Relaxed structures: Pnma Co2Si(001) on Fm-3m Rh(111)

3 cells of Co2Si(001) on 8 of Rh(111), with [100] along [1-21]; the film is strained by −2.2% and −3.1% in the plane and +2.4% along its normal. The learned potential PET-MAD placed the film on the substrate, for up to three pairs of terminations. DFT then relaxed up to 6 Å on each side of the interface, with the rest of the substrate held and the rest of the film rigid, and the same atoms of each slab alone.

The strained slab of Pnma Co2Si(001) alone (48 Co and 24 Si atoms), relaxed in r2SCAN+rVV10:
72
Lattice="0 4.6473 0 -10.7325 0 0 0 0 26.88" pbc="T T F"
Co -9.346 1.188 6.909
Co -5.769 1.188 6.909
Co -2.191 1.188 6.909
Si -9.346 3.462 7.07
Si -5.769 3.462 7.07
Si -2.191 3.462 7.07
Co -7.558 4.615 7.924
Co -3.98 4.615 7.924
Co -0.403 4.615 7.924
Co -7.558 2.326 8.208
Co -3.98 2.326 8.208
Co -0.403 2.326 8.208
Si -9.346 1.22 9.142
Si -5.769 1.22 9.142
Si -2.191 1.22 9.142
Co -9.346 3.596 9.442
Co -5.769 3.596 9.442
Co -2.191 3.596 9.442
Co -7.558 0.532 10.332
Co -3.98 0.532 10.332
Co -0.403 0.532 10.332
Si -7.558 2.939 10.62
Si -3.98 2.939 10.62
Si -0.403 2.939 10.62
Co -9.346 1.854 11.455
Co -5.769 1.854 11.455
Co -2.191 1.854 11.455
Co -9.346 4.173 11.866
Co -5.769 4.173 11.866
Co -2.191 4.173 11.866
Si -7.558 0.639 12.672
Si -3.98 0.639 12.672
Si -0.403 0.639 12.672
Co -7.558 2.873 12.987
Co -3.98 2.873 12.987
Co -0.403 2.873 12.987
Co -9.346 1.263 13.895
Co -5.769 1.263 13.895
Co -2.191 1.263 13.895
Si -9.346 3.497 14.211
Si -5.769 3.497 14.211
Si -2.191 3.497 14.211
Co -7.558 4.59 15.001
Co -3.98 4.59 15.001
Co -0.403 4.59 15.001
Co -7.558 2.265 15.404
Co -3.98 2.265 15.404
Co -0.403 2.265 15.404
Si -9.346 1.191 16.23
Si -5.769 1.191 16.23
Si -2.191 1.191 16.23
Co -9.347 3.598 16.542
Co -5.77 3.598 16.542
Co -2.192 3.598 16.542
Co -7.559 0.546 17.4
Co -3.982 0.546 17.4
Co -0.404 0.546 17.4
Si -7.559 2.916 17.688
Si -3.982 2.916 17.688
Si -0.404 2.916 17.688
Co -9.349 1.837 18.603
Co -5.771 1.837 18.603
Co -2.194 1.837 18.603
Co -9.349 4.183 18.936
Co -5.772 4.183 18.936
Co -2.194 4.183 18.936
Si -7.561 0.729 19.756
Si -3.984 0.729 19.756
Si -0.406 0.729 19.756
Co -7.559 2.998 19.916
Co -3.981 2.998 19.916
Co -0.404 2.998 19.916
